Relaxed structures from a DFT study of these cases:
- a single Cu adatom on θ-TaN(0001), with a full layer of NH in the places of the next N
- a 2-atom Cu cluster on θ-TaN(0001), with a full layer of NH in the places of the next N
- a 3-atom Cu cluster on θ-TaN(0001), with a full layer of NH in the places of the next N
- a 4-atom Cu cluster on θ-TaN(0001), with a full layer of NH in the places of the next N
- a 5-atom Cu cluster on θ-TaN(0001), with a full layer of NH in the places of the next N
- a 6-atom Cu cluster on θ-TaN(0001), with a full layer of NH in the places of the next N

They can include metastable forms and reference structures, such as a clean host or a free molecule. Learned potentials proposed many of the starting structures, and made any amorphous part.

A slab (Cu3H12N48Ta48), relaxed in RPBE with the first 36 atoms held:
111
Lattice="10.1499 0 0 -5.0749 8.79 0 0 0 29.4" pbc="T T F"
Ta 0 0 2
Ta 5.075 0 2
Ta 2.537 1.465 2
Ta 7.612 1.465 2
Ta 0 2.93 2
Ta 5.075 2.93 2
Ta -2.538 4.395 2
Ta 2.537 4.395 2
Ta 0 5.86 2
Ta 5.075 5.86 2
Ta -2.538 7.325 2
Ta 2.537 7.325 2
N 3.383 0 3.44
N 8.458 0 3.44
N 0.846 1.465 3.44
N 5.921 1.465 3.44
N -1.692 2.93 3.44
N 3.383 2.93 3.44
N 0.846 4.395 3.44
N 5.921 4.395 3.44
N -1.692 5.86 3.44
N 3.383 5.86 3.44
N -4.229 7.325 3.44
N 0.846 7.325 3.44
Ta 0 0 4.88
Ta 5.075 0 4.88
Ta 2.537 1.465 4.88
Ta 7.612 1.465 4.88
Ta 0 2.93 4.88
Ta 5.075 2.93 4.88
Ta -2.538 4.395 4.88
Ta 2.537 4.395 4.88
Ta 0 5.86 4.88
Ta 5.075 5.86 4.88
Ta -2.538 7.325 4.88
Ta 2.537 7.325 4.88
N 3.383 0 6.335
N 0.844 1.467 6.336
N 5.92 1.464 6.334
N -1.692 2.93 6.337
N 3.383 2.93 6.334
N 0.844 4.396 6.338
N 5.922 4.395 6.336
N -1.69 5.859 6.338
N 3.383 5.86 6.335
N -4.229 7.325 6.334
N 0.844 7.322 6.337
N 3.382 8.789 6.334
Ta -0.001 0.001 7.81
Ta 2.536 1.468 7.812
Ta 7.611 1.463 7.811
Ta -0.003 2.932 7.819
Ta 5.077 2.93 7.81
Ta -2.535 4.394 7.819
Ta 2.537 4.396 7.811
Ta -0.002 5.858 7.823
Ta 5.078 5.861 7.812
Ta -2.537 7.325 7.811
Ta 2.535 7.322 7.813
Ta -0.002 8.786 7.813
N 3.384 0.005 9.236
N 0.839 1.475 9.244
N 5.922 1.457 9.239
N 3.388 2.933 9.234
N 8.453 2.921 9.248
N 5.933 4.394 9.244
N 3.387 5.863 9.236
N -4.229 7.331 9.234
N 3.375 8.787 9.239
N 0.839 4.398 9.257
N -1.686 5.856 9.257
N 0.838 7.311 9.251
Ta 10.142 0.005 10.719
Ta 7.603 1.448 10.717
Ta 2.535 1.472 10.723
Ta -0.014 2.922 10.746
Ta 5.083 2.926 10.719
Ta 2.548 4.403 10.705
Ta 7.612 4.379 10.745
Ta 5.082 5.862 10.723
Ta -2.536 7.339 10.705
Ta 2.535 7.315 10.725
Ta -0.007 8.783 10.725
Ta -0.001 5.858 10.78
N 3.375 0.009 11.975
N 0.855 1.452 11.985
N 5.914 1.462 11.989
N 3.387 2.931 11.973
N 0.905 4.351 12.011
N 5.905 4.397 11.984
N -1.76 5.889 12.011
N 3.395 5.857 11.975
N -4.231 7.328 11.973
N 3.383 8.783 11.989
N -1.683 2.949 12.126
N 0.871 7.368 12.098
H 8.056 2.251 12.773
H 0.853 1.437 13.002
H 5.855 1.479 13.006
H 3.403 2.933 12.991
H 1.16 4.157 12.982
H 5.894 4.388 13.002
H 3.39 5.844 12.992
H -2.053 6.007 12.983
H -4.237 7.343 12.991
H 1.138 7.831 12.98
H 3.428 8.742 13.006
H -1.709 8.787 12.993
Cu 0.136 6.093 13.558
Cu -1.081 3.973 13.711
Cu -0.407 5.144 15.644

A slab (Cu4H12N48Ta48), relaxed in PBEsol with the first 36 atoms held:
112
Lattice="10.1499 0 0 -5.0749 8.79 0 0 0 29.4" pbc="T T F"
Ta 0 0 2
Ta 5.075 0 2
Ta 2.537 1.465 2
Ta 7.612 1.465 2
Ta 0 2.93 2
Ta 5.075 2.93 2
Ta -2.538 4.395 2
Ta 2.537 4.395 2
Ta 0 5.86 2
Ta 5.075 5.86 2
Ta -2.538 7.325 2
Ta 2.537 7.325 2
N 3.383 0 3.44
N 8.458 0 3.44
N 0.846 1.465 3.44
N 5.921 1.465 3.44
N -1.692 2.93 3.44
N 3.383 2.93 3.44
N 0.846 4.395 3.44
N 5.921 4.395 3.44
N -1.692 5.86 3.44
N 3.383 5.86 3.44
N -4.229 7.325 3.44
N 0.846 7.325 3.44
Ta 0 0 4.88
Ta 5.075 0 4.88
Ta 2.537 1.465 4.88
Ta 7.612 1.465 4.88
Ta 0 2.93 4.88
Ta 5.075 2.93 4.88
Ta -2.538 4.395 4.88
Ta 2.537 4.395 4.88
Ta 0 5.86 4.88
Ta 5.075 5.86 4.88
Ta -2.538 7.325 4.88
Ta 2.537 7.325 4.88
N 3.383 0.001 6.309
N 0.846 1.463 6.307
N 5.92 1.466 6.308
N 3.382 2.932 6.31
N 8.456 2.93 6.307
N 0.847 4.397 6.31
N 5.921 4.395 6.309
N -1.69 5.86 6.31
N 3.382 5.859 6.311
N -4.228 7.325 6.308
N 0.846 7.324 6.311
N 3.382 8.788 6.31
Ta -0.001 2.929 7.75
Ta 5.073 0.001 7.756
Ta 2.535 1.468 7.757
Ta 7.608 1.462 7.755
Ta 5.073 2.934 7.757
Ta -2.534 4.395 7.757
Ta 2.537 4.398 7.765
Ta 0.002 5.861 7.765
Ta 5.076 5.859 7.756
Ta -2.534 7.325 7.757
Ta 2.535 7.321 7.765
Ta 5.074 8.785 7.755
N 0.844 1.459 9.149
N 8.453 2.926 9.149
N 3.383 0.005 9.159
N 5.91 1.469 9.156
N 3.375 2.945 9.17
N 0.85 4.402 9.177
N 5.925 4.398 9.159
N -1.675 5.86 9.17
N 3.384 5.856 9.18
N -4.221 7.318 9.156
N 0.842 7.324 9.18
N 3.374 8.775 9.166
Ta 5.062 0.02 10.601
Ta 2.531 1.468 10.616
Ta 7.605 1.462 10.612
Ta -0.01 2.913 10.577
Ta 5.074 2.941 10.615
Ta -2.532 4.391 10.616
Ta 2.548 4.392 10.649
Ta -0.008 5.868 10.65
Ta 5.099 5.859 10.602
Ta -2.528 7.33 10.615
Ta 2.543 7.334 10.641
Ta 5.075 8.782 10.612
N 0.839 1.461 11.833
N 8.458 2.922 11.833
N 3.38 0.007 11.852
N 8.472 0.025 11.854
N 5.92 1.474 11.853
N 0.807 4.327 11.857
N 5.928 4.395 11.853
N -4.221 7.329 11.853
N 3.398 2.883 11.966
N -1.74 5.849 11.966
N 3.411 5.883 11.965
N 0.851 7.361 11.965
H 4.162 5.899 12.682
H 0.489 8.02 12.681
H 3.741 2.419 12.828
H 0.609 3.985 12.82
H -2.314 5.917 12.827
H 8.489 0.054 12.874
H 0.839 1.488 12.855
H 5.969 1.511 12.873
H -1.669 2.935 12.855
H 5.926 4.346 12.874
H -4.214 7.39 12.873
H -1.737 8.77 12.874
Cu 1.978 6.357 13.23
Cu 2.63 4.104 13.345
Cu -0.299 5.794 13.346
Cu 1.23 5.06 15.018

A slab (Cu4H12N48Ta48), relaxed in PBEsol with the first 36 atoms held:
112
Lattice="10.1499 0 0 -5.0749 8.79 0 0 0 29.4" pbc="T T F"
Ta 0 0 2
Ta 5.075 0 2
Ta 2.537 1.465 2
Ta 7.612 1.465 2
Ta 0 2.93 2
Ta 5.075 2.93 2
Ta -2.538 4.395 2
Ta 2.537 4.395 2
Ta 0 5.86 2
Ta 5.075 5.86 2
Ta -2.538 7.325 2
Ta 2.537 7.325 2
N 3.383 0 3.44
N 8.458 0 3.44
N 0.846 1.465 3.44
N 5.921 1.465 3.44
N -1.692 2.93 3.44
N 3.383 2.93 3.44
N 0.846 4.395 3.44
N 5.921 4.395 3.44
N -1.692 5.86 3.44
N 3.383 5.86 3.44
N -4.229 7.325 3.44
N 0.846 7.325 3.44
Ta 0 0 4.88
Ta 5.075 0 4.88
Ta 2.537 1.465 4.88
Ta 7.612 1.465 4.88
Ta 0 2.93 4.88
Ta 5.075 2.93 4.88
Ta -2.538 4.395 4.88
Ta 2.537 4.395 4.88
Ta 0 5.86 4.88
Ta 5.075 5.86 4.88
Ta -2.538 7.325 4.88
Ta 2.537 7.325 4.88
N 8.458 0 6.308
N 0.844 1.465 6.307
N 5.92 1.465 6.308
N 3.384 2.931 6.307
N 8.457 2.93 6.308
N 0.845 4.396 6.308
N 5.92 4.395 6.309
N -1.692 5.86 6.309
N 3.384 5.861 6.308
N -4.228 7.325 6.309
N 0.847 7.324 6.31
N -1.691 8.788 6.307
Ta 0.001 0.001 7.757
Ta 2.536 1.463 7.752
Ta 7.612 1.464 7.758
Ta -0.003 2.933 7.756
Ta 5.074 2.928 7.757
Ta 2.537 4.397 7.756
Ta 7.61 4.396 7.758
Ta -0.001 5.863 7.759
Ta 5.077 5.86 7.758
Ta -2.537 7.324 7.759
Ta 2.54 7.326 7.759
Ta 0 8.787 7.758
N 3.38 2.926 9.15
N 8.463 0.002 9.157
N 0.845 1.471 9.15
N 5.916 1.462 9.158
N 8.455 2.933 9.156
N 0.844 4.398 9.156
N 5.917 4.39 9.157
N -1.695 5.864 9.166
N 3.388 5.86 9.156
N -4.218 7.327 9.166
N 0.848 7.325 9.157
N -1.696 8.784 9.161
Ta 0.009 0.009 10.613
Ta 2.524 1.46 10.59
Ta 7.609 1.466 10.613
Ta -0.008 2.937 10.616
Ta 5.067 2.922 10.62
Ta 2.538 4.395 10.611
Ta 7.597 4.4 10.61
Ta 0.005 5.87 10.618
Ta 5.083 5.859 10.613
Ta -2.539 7.326 10.634
Ta 2.55 7.327 10.617
Ta 0.005 8.777 10.617
N 8.456 0.005 11.841
N 0.845 1.478 11.83
N 5.921 1.466 11.843
N 3.375 2.93 11.829
N 8.452 2.933 11.842
N 0.851 4.388 11.843
N 5.916 4.391 11.842
N 3.385 5.861 11.841
N 0.869 7.322 11.844
N 3.419 0.037 11.894
N -1.659 5.824 11.902
N 5.887 7.328 11.864
H 3.404 0.542 12.813
H -1.571 5.407 12.847
H 8.47 0.016 12.862
H 0.966 1.504 12.862
H 5.905 1.469 12.864
H 3.296 2.869 12.867
H 8.47 2.898 12.862
H 0.89 4.339 12.866
H 5.91 4.391 12.864
H 3.374 5.834 12.862
H 0.847 7.326 12.866
H 5.752 7.345 12.884
Cu -2.171 7.337 13.257
Cu 2.195 2.379 14.717
Cu 2.428 0.149 14.913
Cu -2.487 6.688 15.415

A slab (Cu4H12N48Ta48, net moment 2.9 μB), relaxed in r2SCAN+rVV10 with the first 36 atoms held:
112
Lattice="10.1499 0 0 -5.0749 8.79 0 0 0 29.4" pbc="T T F"
Ta 0 0 2
Ta 5.075 0 2
Ta 2.537 1.465 2
Ta 7.612 1.465 2
Ta 0 2.93 2
Ta 5.075 2.93 2
Ta -2.538 4.395 2
Ta 2.537 4.395 2
Ta 0 5.86 2
Ta 5.075 5.86 2
Ta -2.538 7.325 2
Ta 2.537 7.325 2
N 3.383 0 3.44
N 8.458 0 3.44
N 0.846 1.465 3.44
N 5.921 1.465 3.44
N -1.692 2.93 3.44
N 3.383 2.93 3.44
N 0.846 4.395 3.44
N 5.921 4.395 3.44
N -1.692 5.86 3.44
N 3.383 5.86 3.44
N -4.229 7.325 3.44
N 0.846 7.325 3.44
Ta 0 0 4.88
Ta 5.075 0 4.88
Ta 2.537 1.465 4.88
Ta 7.612 1.465 4.88
Ta 0 2.93 4.88
Ta 5.075 2.93 4.88
Ta -2.538 4.395 4.88
Ta 2.537 4.395 4.88
Ta 0 5.86 4.88
Ta 5.075 5.86 4.88
Ta -2.538 7.325 4.88
Ta 2.537 7.325 4.88
N 3.383 0.001 6.314
N 0.846 1.464 6.314
N 5.92 1.466 6.315
N 3.382 2.932 6.315
N 8.457 2.929 6.314
N 0.847 4.397 6.316
N 5.921 4.395 6.314
N -1.69 5.86 6.315
N 3.382 5.86 6.317
N -4.229 7.325 6.314
N 0.846 7.324 6.317
N 3.382 8.788 6.316
Ta 5.073 0 7.767
Ta 2.535 1.468 7.768
Ta 7.607 1.462 7.767
Ta 0 2.931 7.761
Ta 5.072 2.934 7.768
Ta -2.534 4.395 7.768
Ta 2.538 4.397 7.775
Ta 0.002 5.862 7.775
Ta 5.076 5.858 7.767
Ta -2.533 7.325 7.768
Ta 2.535 7.321 7.776
Ta 5.075 8.784 7.767
N 3.382 0.005 9.176
N 0.847 1.46 9.169
N 5.912 1.468 9.172
N 3.375 2.943 9.183
N 8.453 2.928 9.169
N 0.85 4.402 9.191
N 5.926 4.396 9.176
N -1.677 5.859 9.183
N 3.383 5.857 9.195
N -4.223 7.319 9.172
N 0.843 7.324 9.195
N 3.374 8.774 9.184
Ta 5.058 0.018 10.625
Ta 2.533 1.467 10.642
Ta 7.586 1.462 10.636
Ta 0 2.93 10.601
Ta 5.071 2.94 10.64
Ta -2.534 4.392 10.642
Ta 5.099 5.855 10.625
Ta -2.527 7.327 10.64
Ta 5.086 8.766 10.636
Ta 2.55 4.393 10.672
Ta -0.008 5.871 10.672
Ta 2.542 7.333 10.663
N 3.377 0.004 11.881
N 8.478 0.035 11.873
N 0.823 1.463 11.855
N 5.915 1.472 11.879
N 8.467 2.91 11.855
N 0.814 4.34 11.881
N 5.927 4.392 11.881
N -4.221 7.324 11.879
N 3.394 2.884 11.997
N -1.737 5.847 11.997
N 3.402 5.888 11.995
N 0.86 7.356 11.995
H 4.135 5.919 12.713
H 0.52 8.005 12.713
H 3.73 2.417 12.849
H 0.604 3.976 12.816
H -2.309 5.906 12.848
H 8.509 0.088 12.885
H 0.804 1.478 12.869
H 5.981 1.513 12.89
H -1.66 2.9 12.869
H 5.927 4.347 12.895
H -4.218 7.401 12.89
H -1.737 8.772 12.895
Cu 1.979 6.357 13.305
Cu 2.644 4.113 13.407
Cu -0.298 5.81 13.406
Cu 1.23 5.061 15.079

A slab (Cu4H12N48Ta48), relaxed in RPBE with the first 36 atoms held:
112
Lattice="10.1499 0 0 -5.0749 8.79 0 0 0 29.4" pbc="T T F"
Ta 0 0 2
Ta 5.075 0 2
Ta 2.537 1.465 2
Ta 7.612 1.465 2
Ta 0 2.93 2
Ta 5.075 2.93 2
Ta -2.538 4.395 2
Ta 2.537 4.395 2
Ta 0 5.86 2
Ta 5.075 5.86 2
Ta -2.538 7.325 2
Ta 2.537 7.325 2
N 3.383 0 3.44
N 8.458 0 3.44
N 0.846 1.465 3.44
N 5.921 1.465 3.44
N -1.692 2.93 3.44
N 3.383 2.93 3.44
N 0.846 4.395 3.44
N 5.921 4.395 3.44
N -1.692 5.86 3.44
N 3.383 5.86 3.44
N -4.229 7.325 3.44
N 0.846 7.325 3.44
Ta 0 0 4.88
Ta 5.075 0 4.88
Ta 2.537 1.465 4.88
Ta 7.612 1.465 4.88
Ta 0 2.93 4.88
Ta 5.075 2.93 4.88
Ta -2.538 4.395 4.88
Ta 2.537 4.395 4.88
Ta 0 5.86 4.88
Ta 5.075 5.86 4.88
Ta -2.538 7.325 4.88
Ta 2.537 7.325 4.88
N 3.383 0 6.335
N 0.846 1.464 6.334
N 5.92 1.466 6.335
N 3.382 2.932 6.338
N 8.457 2.93 6.334
N 0.847 4.397 6.339
N 5.921 4.395 6.335
N -1.689 5.86 6.338
N 3.382 5.859 6.339
N -4.229 7.325 6.335
N 0.846 7.324 6.339
N 3.382 8.787 6.336
Ta 5.074 0 7.811
Ta 2.535 1.468 7.812
Ta 7.609 1.462 7.809
Ta 0 2.93 7.806
Ta 5.072 2.933 7.812
Ta -2.534 4.395 7.812
Ta 2.537 4.398 7.824
Ta 0.003 5.861 7.824
Ta 5.075 5.859 7.811
Ta -2.534 7.325 7.812
Ta 2.535 7.321 7.822
Ta 5.074 8.786 7.809
N 3.383 0.005 9.24
N 0.845 1.46 9.23
N 5.911 1.468 9.236
N 8.454 2.927 9.23
N 5.925 4.397 9.24
N -4.222 7.318 9.236
N 3.374 8.774 9.246
N 3.375 2.945 9.251
N 0.851 4.404 9.264
N -1.675 5.861 9.251
N 3.383 5.856 9.263
N 0.842 7.323 9.263
Ta 5.063 0.018 10.711
Ta 2.531 1.469 10.726
Ta 7.605 1.461 10.717
Ta -0.009 2.916 10.687
Ta 5.074 2.941 10.724
Ta -2.531 4.391 10.726
Ta 5.096 5.859 10.711
Ta -2.528 7.33 10.724
Ta 5.075 8.782 10.717
Ta 2.549 4.391 10.776
Ta -0.009 5.869 10.776
Ta 2.542 7.333 10.756
N 3.378 0.007 11.987
N 8.473 0.027 11.987
N 0.837 1.458 11.967
N 5.923 1.474 11.986
N 8.456 2.919 11.967
N 0.808 4.33 11.995
N 5.929 4.395 11.987
N -4.223 7.331 11.986
N 3.402 2.879 12.112
N -1.745 5.851 12.112
N 3.402 5.888 12.114
N 0.861 7.356 12.114
H 4.148 5.917 12.825
H 0.512 8.015 12.825
H 8.499 0.07 13.003
H 0.833 1.47 12.986
H 5.973 1.514 13.004
H 3.748 2.393 12.953
H -1.681 2.921 12.986
H 0.626 4.014 12.957
H 5.933 4.346 13.006
H -2.34 5.909 12.953
H -4.214 7.395 13.004
H -1.741 8.776 13.005
Cu 1.984 6.368 13.492
Cu 2.674 4.072 13.628
Cu -0.348 5.816 13.629
Cu 1.235 5.069 15.359

A slab (Cu5H12N48Ta48), relaxed in PBEsol with the first 36 atoms held:
113
Lattice="10.1499 0 0 -5.0749 8.79 0 0 0 29.4" pbc="T T F"
Ta 0 0 2
Ta 5.075 0 2
Ta 2.537 1.465 2
Ta 7.612 1.465 2
Ta 0 2.93 2
Ta 5.075 2.93 2
Ta -2.538 4.395 2
Ta 2.537 4.395 2
Ta 0 5.86 2
Ta 5.075 5.86 2
Ta -2.538 7.325 2
Ta 2.537 7.325 2
N 3.383 0 3.44
N 8.458 0 3.44
N 0.846 1.465 3.44
N 5.921 1.465 3.44
N -1.692 2.93 3.44
N 3.383 2.93 3.44
N 0.846 4.395 3.44
N 5.921 4.395 3.44
N -1.692 5.86 3.44
N 3.383 5.86 3.44
N -4.229 7.325 3.44
N 0.846 7.325 3.44
Ta 0 0 4.88
Ta 5.075 0 4.88
Ta 2.537 1.465 4.88
Ta 7.612 1.465 4.88
Ta 0 2.93 4.88
Ta 5.075 2.93 4.88
Ta -2.538 4.395 4.88
Ta 2.537 4.395 4.88
Ta 0 5.86 4.88
Ta 5.075 5.86 4.88
Ta -2.538 7.325 4.88
Ta 2.537 7.325 4.88
N 3.383 0 6.306
N 8.457 0 6.309
N 0.844 1.466 6.308
N 5.922 1.466 6.308
N -1.692 2.93 6.309
N 3.383 2.931 6.308
N 0.846 4.394 6.309
N 5.921 4.396 6.309
N -1.691 5.859 6.308
N 3.383 5.86 6.309
N 0.847 7.324 6.308
N 5.919 7.325 6.308
Ta 5.076 0 7.754
Ta 10.148 0.001 7.757
Ta 2.537 1.466 7.755
Ta 7.613 1.466 7.76
Ta -0.001 2.931 7.76
Ta 5.075 2.931 7.758
Ta -2.538 4.395 7.76
Ta 2.537 4.396 7.76
Ta 0 5.859 7.757
Ta 5.074 5.86 7.76
Ta -2.538 7.324 7.754
Ta 2.538 7.325 7.76
N -1.691 8.789 9.147
N 8.456 0.001 9.157
N 0.846 1.466 9.154
N 5.92 1.465 9.153
N 3.383 2.93 9.154
N 8.457 2.931 9.162
N 0.847 4.393 9.159
N 5.921 4.397 9.158
N -1.693 5.86 9.151
N 3.383 5.862 9.161
N -4.229 7.326 9.154
N 0.846 7.326 9.15
Ta 0.002 0.001 10.612
Ta 2.538 1.464 10.603
Ta 7.61 1.466 10.619
Ta 0 2.931 10.622
Ta 5.072 2.929 10.612
Ta 2.536 4.395 10.622
Ta 7.606 4.397 10.624
Ta -0.002 5.865 10.614
Ta 5.075 5.863 10.619
Ta -2.537 7.321 10.602
Ta 2.539 7.331 10.625
Ta 0.004 8.788 10.601
N 3.383 0.002 11.811
N 8.464 0.002 11.844
N 0.849 1.463 11.838
N 5.915 1.464 11.833
N -1.691 2.929 11.848
N 3.384 2.926 11.838
N 0.846 4.394 11.845
N 5.916 4.391 11.844
N -1.68 5.855 11.839
N 3.383 5.859 11.847
N -4.225 7.33 11.832
N 0.844 7.313 11.838
H 8.475 -0.001 12.867
H 0.903 1.413 12.865
H 5.834 1.428 12.867
H -1.688 2.93 12.869
H 3.399 2.853 12.865
H 0.839 4.407 12.867
H 5.914 4.381 12.867
H -1.614 5.909 12.879
H 3.381 5.856 12.869
H 0.762 7.289 12.878
H -4.155 7.381 12.867
H -1.679 8.775 12.852
Cu -2.136 7.226 14.557
Cu -0.123 8.396 14.584
Cu 4.896 1.922 14.914
Cu -4.123 8.409 14.911
Cu 2.932 0.756 14.968

A slab (Cu5H12N48Ta48), relaxed in PBEsol with the first 36 atoms held:
113
Lattice="10.1499 0 0 -5.0749 8.79 0 0 0 29.4" pbc="T T F"
Ta 0 0 2
Ta 5.075 0 2
Ta 2.537 1.465 2
Ta 7.612 1.465 2
Ta 0 2.93 2
Ta 5.075 2.93 2
Ta -2.538 4.395 2
Ta 2.537 4.395 2
Ta 0 5.86 2
Ta 5.075 5.86 2
Ta -2.538 7.325 2
Ta 2.537 7.325 2
N 3.383 0 3.44
N 8.458 0 3.44
N 0.846 1.465 3.44
N 5.921 1.465 3.44
N -1.692 2.93 3.44
N 3.383 2.93 3.44
N 0.846 4.395 3.44
N 5.921 4.395 3.44
N -1.692 5.86 3.44
N 3.383 5.86 3.44
N -4.229 7.325 3.44
N 0.846 7.325 3.44
Ta 0 0 4.88
Ta 5.075 0 4.88
Ta 2.537 1.465 4.88
Ta 7.612 1.465 4.88
Ta 0 2.93 4.88
Ta 5.075 2.93 4.88
Ta -2.538 4.395 4.88
Ta 2.537 4.395 4.88
Ta 0 5.86 4.88
Ta 5.075 5.86 4.88
Ta -2.538 7.325 4.88
Ta 2.537 7.325 4.88
N 3.382 -0.001 6.308
N 0.845 1.465 6.309
N 5.92 1.465 6.305
N -1.691 2.931 6.308
N 3.382 2.93 6.308
N 0.845 4.395 6.31
N 5.921 4.396 6.308
N -1.692 5.861 6.31
N 3.384 5.86 6.309
N -4.229 7.325 6.31
N 0.846 7.324 6.308
N 3.384 8.789 6.308
Ta 0 -0.001 7.76
Ta 2.536 1.465 7.757
Ta 7.613 1.465 7.753
Ta 0 2.93 7.76
Ta 5.074 2.931 7.753
Ta -2.537 4.396 7.758
Ta 2.537 4.395 7.76
Ta 0 5.859 7.76
Ta 5.075 5.86 7.76
Ta -2.538 7.325 7.76
Ta 2.538 7.323 7.757
Ta -0.001 8.789 7.753
N 5.921 1.465 9.143
N 3.383 0 9.152
N 8.457 -0.001 9.152
N 0.844 1.465 9.158
N -1.692 2.929 9.152
N 3.383 2.929 9.152
N 0.846 4.393 9.162
N 5.92 4.395 9.152
N -1.691 5.862 9.16
N 3.384 5.858 9.158
N 0.846 7.325 9.152
N 5.919 7.324 9.162
Ta 5.075 0 10.601
Ta 2.538 1.463 10.611
Ta 7.615 1.465 10.601
Ta 0 2.925 10.626
Ta 5.074 2.933 10.6
Ta 2.538 4.392 10.62
Ta 7.61 4.391 10.617
Ta -0.001 5.861 10.622
Ta 5.071 5.858 10.626
Ta -2.537 7.325 10.622
Ta 2.535 7.325 10.612
Ta 5.072 8.789 10.62
N 3.386 0.001 11.836
N 8.452 0.002 11.832
N 0.85 1.462 11.844
N 5.919 1.463 11.808
N 3.388 2.925 11.832
N 8.452 2.936 11.84
N 0.845 4.395 11.848
N 5.928 4.393 11.84
N -1.692 5.86 11.846
N 3.378 5.862 11.845
N -4.229 7.325 11.848
N 0.845 7.328 11.836
H 5.934 1.493 12.849
H 8.367 0.034 12.867
H 3.446 0.055 12.866
H 0.867 1.461 12.868
H 3.459 2.869 12.866
H 8.37 2.932 12.876
H 5.966 4.32 12.875
H 0.845 4.401 12.869
H -1.694 5.857 12.867
H 3.371 5.872 12.868
H -4.224 7.327 12.869
H 0.858 7.407 12.866
Cu 7.408 1.75 14.642
Cu 5.389 2.909 14.644
Cu 3.395 1.688 14.829
Cu 2.284 8.204 14.83
Cu 5.384 0.564 14.889

A slab (Cu5H12N48Ta48), relaxed in PBEsol with the first 36 atoms held:
113
Lattice="10.1499 0 0 -5.0749 8.79 0 0 0 29.4" pbc="T T F"
Ta 0 0 2
Ta 5.075 0 2
Ta 2.537 1.465 2
Ta 7.612 1.465 2
Ta 0 2.93 2
Ta 5.075 2.93 2
Ta -2.538 4.395 2
Ta 2.537 4.395 2
Ta 0 5.86 2
Ta 5.075 5.86 2
Ta -2.538 7.325 2
Ta 2.537 7.325 2
N 3.383 0 3.44
N 8.458 0 3.44
N 0.846 1.465 3.44
N 5.921 1.465 3.44
N -1.692 2.93 3.44
N 3.383 2.93 3.44
N 0.846 4.395 3.44
N 5.921 4.395 3.44
N -1.692 5.86 3.44
N 3.383 5.86 3.44
N -4.229 7.325 3.44
N 0.846 7.325 3.44
Ta 0 0 4.88
Ta 5.075 0 4.88
Ta 2.537 1.465 4.88
Ta 7.612 1.465 4.88
Ta 0 2.93 4.88
Ta 5.075 2.93 4.88
Ta -2.538 4.395 4.88
Ta 2.537 4.395 4.88
Ta 0 5.86 4.88
Ta 5.075 5.86 4.88
Ta -2.538 7.325 4.88
Ta 2.537 7.325 4.88
N 3.383 0.001 6.309
N 8.458 0 6.308
N 0.847 1.465 6.31
N 5.92 1.466 6.309
N -1.691 2.93 6.308
N 3.384 2.929 6.31
N 0.845 4.395 6.308
N 5.92 4.394 6.309
N -1.692 5.86 6.307
N 3.382 5.86 6.308
N 0.845 7.326 6.308
N 5.92 7.324 6.308
Ta 5.073 0.004 7.759
Ta 2.539 1.464 7.761
Ta 7.614 1.467 7.757
Ta 0.005 2.93 7.758
Ta 5.074 2.929 7.76
Ta 2.538 4.393 7.756
Ta 7.613 4.393 7.757
Ta -0.001 5.862 7.756
Ta 5.072 5.856 7.757
Ta -2.539 7.324 7.756
Ta 2.535 7.327 7.757
Ta -5.074 8.789 7.758
N 3.375 0.003 9.166
N 8.46 0.001 9.155
N 0.861 1.464 9.168
N 5.918 1.475 9.166
N -1.683 2.93 9.155
N 3.387 2.925 9.173
N 0.851 4.399 9.156
N 5.914 4.385 9.166
N -1.694 5.859 9.155
N 3.377 5.858 9.157
N 0.841 7.334 9.157
N 5.916 7.316 9.156
Ta 5.068 0.013 10.613
Ta 2.532 1.461 10.642
Ta 7.622 1.472 10.608
Ta 0.014 2.933 10.618
Ta 5.079 2.934 10.639
Ta -2.532 4.386 10.608
Ta 2.534 4.402 10.601
Ta -0.001 5.867 10.613
Ta 5.062 5.851 10.616
Ta -2.55 7.317 10.604
Ta 2.53 7.33 10.613
Ta 5.078 8.783 10.611
N -1.685 2.931 11.841
N 0.845 4.403 11.849
N -1.692 5.859 11.843
N 3.375 5.865 11.847
N 0.843 7.327 11.844
N 5.918 7.32 11.842
N 3.381 8.789 11.841
N 5.957 1.436 11.882
N 0.808 1.458 11.868
N 5.945 4.427 11.895
N -1.671 8.743 11.896
N 3.39 2.924 11.994
H 2.961 3.632 12.635
H -1.605 8.32 12.839
H 8.467 0.006 12.862
H 6.114 1.186 12.872
H 0.685 1.444 12.889
H 8.41 2.928 12.863
H 0.795 4.413 12.87
H 6.135 4.703 12.873
H -1.692 5.837 12.864
H 3.392 5.908 12.868
H 0.85 7.323 12.865
H -4.217 7.367 12.864
Cu 2.95 1.455 13.315
Cu 5.065 2.955 13.294
Cu 4.057 2.129 15.266
Cu 6.078 3.232 15.335
Cu 2.197 0.762 15.367
